Relaxed structures: P63/mmc TaS2(0001) on Fm-3m La(111)

9 cells of TaS2(0001) on 7 of La(111), with [1-210] along [2-31]; the film is strained by −1.4% and −1.4% in the plane and +1.2% along its normal. The learned potential PET-MAD placed the film on the substrate, for up to three pairs of terminations. DFT then relaxed up to 6 Å on each side of the interface, with the rest of the substrate held and the rest of the film rigid, and the same atoms of each slab alone.

The interface (28 La, 36 S and 18 Ta atoms), relaxed in r2SCAN+rVV10:
82
Lattice="-1.8578 9.6535 0 -7.4313 -6.4357 0 0 0 33.6" pbc="T T F"
La -5.57 -3.228 6.663
La -7.428 -0.01 6.663
La -3.712 -0.01 6.663
La -9.286 3.208 6.663
La -5.57 3.208 6.663
La -1.854 3.208 6.663
La -3.712 6.426 6.663
La -7.425 -2.156 9.457
La -3.709 -2.156 9.457
La -5.567 1.062 9.457
La -1.851 1.062 9.457
La -7.425 4.279 9.457
La -3.709 4.279 9.457
La -1.851 7.497 9.457
La -7.223 -5.73 12.325
La -3.533 6.949 12.385
La -5.49 -2.734 12.537
La -7.155 0.658 12.544
La -3.621 0.465 12.737
La -5.391 4.174 12.682
La -1.606 3.663 12.757
La -1.934 8.113 15.176
La -6.099 -4.684 15.716
La -3.515 -2.286 15.732
La -6.89 -1.204 15.72
La -5.685 2.17 15.733
La -3.025 4.736 15.74
La -2.145 1.111 15.787
S -5.49 -2.717 17.907
S -3.622 2.656 17.904
S -3.01 -0.56 17.982
S -6.107 0.485 17.983
S -0.499 1.58 18.002
S -6.704 3.715 17.985
S -1.162 4.78 17.983
S -4.265 5.882 17.996
S -1.759 8.007 17.988
Ta -6.086 -4.497 19.579
Ta -3.635 -2.344 19.576
Ta -6.723 -1.294 19.569
Ta -1.144 -0.214 19.58
Ta -4.247 0.86 19.577
Ta -7.337 1.932 19.581
Ta -1.76 3.001 19.586
Ta -4.862 4.085 19.587
Ta -2.389 6.226 19.58
S -5.485 -2.714 21.121
S -3.01 -0.568 21.13
S -6.101 0.489 21.126
S -0.517 1.574 21.132
S -3.625 2.643 21.118
S -6.715 3.72 21.133
S -1.147 4.787 21.128
S -4.253 5.873 21.132
S -1.765 8.008 21.123
S -7.336 -3.095 24.096
S -4.859 -0.949 24.096
S -7.956 0.123 24.096
S -2.382 1.196 24.096
S -5.479 2.269 24.096
S -8.575 3.341 24.096
S -3.001 4.414 24.096
S -6.098 5.486 24.096
S -3.621 7.632 24.096
Ta -6.095 -4.527 25.656
Ta -3.618 -2.382 25.656
Ta -6.715 -1.31 25.656
Ta -1.141 -0.237 25.656
Ta -4.238 0.836 25.656
Ta -7.334 1.908 25.656
Ta -1.76 2.981 25.656
Ta -4.857 4.053 25.656
Ta -2.38 6.199 25.656
S -7.336 -3.098 27.229
S -4.859 -0.953 27.229
S -7.955 0.119 27.229
S -2.382 1.192 27.229
S -5.478 2.265 27.229
S -8.575 3.337 27.229
S -3.001 4.41 27.229
S -6.098 5.482 27.229
S -3.62 7.628 27.229

The slab of Fm-3m La(111) alone (28 La atoms), relaxed in r2SCAN+rVV10:
28
Lattice="-1.8578 9.6535 0 -7.4313 -6.4357 0 0 0 21.6" pbc="T T F"
La -5.57 -3.228 6.504
La -7.428 -0.01 6.504
La -3.712 -0.01 6.504
La -9.286 3.208 6.504
La -5.57 3.208 6.504
La -1.854 3.208 6.504
La -3.712 6.426 6.504
La -7.425 -2.156 9.299
La -3.709 -2.156 9.299
La -5.567 1.062 9.299
La -1.851 1.062 9.299
La -7.425 4.279 9.299
La -3.709 4.279 9.299
La -1.851 7.497 9.299
La -7.779 -4.185 12.392
La -5.922 -0.965 12.381
La -2.206 -0.981 12.381
La -4.059 2.24 12.378
La -7.779 2.252 12.399
La -5.918 5.459 12.375
La -2.207 5.46 12.381
La -5.716 -3.377 15.2
La -7.582 -0.158 15.212
La -3.869 -0.173 15.19
La -5.717 3.054 15.2
La -2.003 3.068 15.187
La -3.862 6.265 15.178
La -2.009 9.513 15.214

The strained slab of P63/mmc TaS2(0001) alone (36 S and 18 Ta atoms), relaxed in r2SCAN+rVV10:
54
Lattice="-1.8578 9.6535 0 -7.4313 -6.4357 0 0 0 22.4" pbc="T T F"
S -7.679 -5.081 6.577
S -5.202 -2.935 6.577
S -8.298 -1.863 6.577
S -2.725 -0.79 6.577
S -5.821 0.283 6.577
S -8.918 1.355 6.577
S -3.344 2.428 6.577
S -6.441 3.5 6.577
S -3.963 5.645 6.577
Ta -5.825 -4.732 8.148
Ta -3.349 -2.587 8.148
Ta -6.445 -1.515 8.148
Ta -0.871 -0.442 8.148
Ta -3.968 0.631 8.148
Ta -7.064 1.703 8.148
Ta -1.491 2.776 8.148
Ta -4.587 3.848 8.148
Ta -2.11 5.994 8.148
S -7.68 -5.08 9.711
S -5.203 -2.935 9.711
S -8.299 -1.863 9.711
S -2.725 -0.79 9.711
S -5.822 0.283 9.711
S -8.918 1.355 9.711
S -3.345 2.428 9.711
S -6.441 3.501 9.711
S -3.964 5.646 9.711
S -7.062 -3.285 12.691
S -4.585 -1.14 12.691
S -7.681 -0.068 12.691
S -2.108 1.005 12.691
S -5.204 2.078 12.691
S -8.3 3.15 12.691
S -2.727 4.223 12.691
S -5.823 5.295 12.691
S -3.346 7.441 12.691
Ta -5.821 -4.718 14.252
Ta -3.344 -2.573 14.252
Ta -6.44 -1.5 14.252
Ta -0.867 -0.428 14.252
Ta -3.963 0.645 14.252
Ta -7.06 1.717 14.252
Ta -1.486 2.79 14.252
Ta -4.583 3.862 14.252
Ta -2.105 6.008 14.252
S -7.062 -3.289 15.825
S -4.585 -1.144 15.825
S -7.681 -0.072 15.825
S -2.107 1.001 15.825
S -5.204 2.074 15.825
S -8.3 3.146 15.825
S -2.727 4.219 15.825
S -5.823 5.291 15.825
S -3.346 7.437 15.825
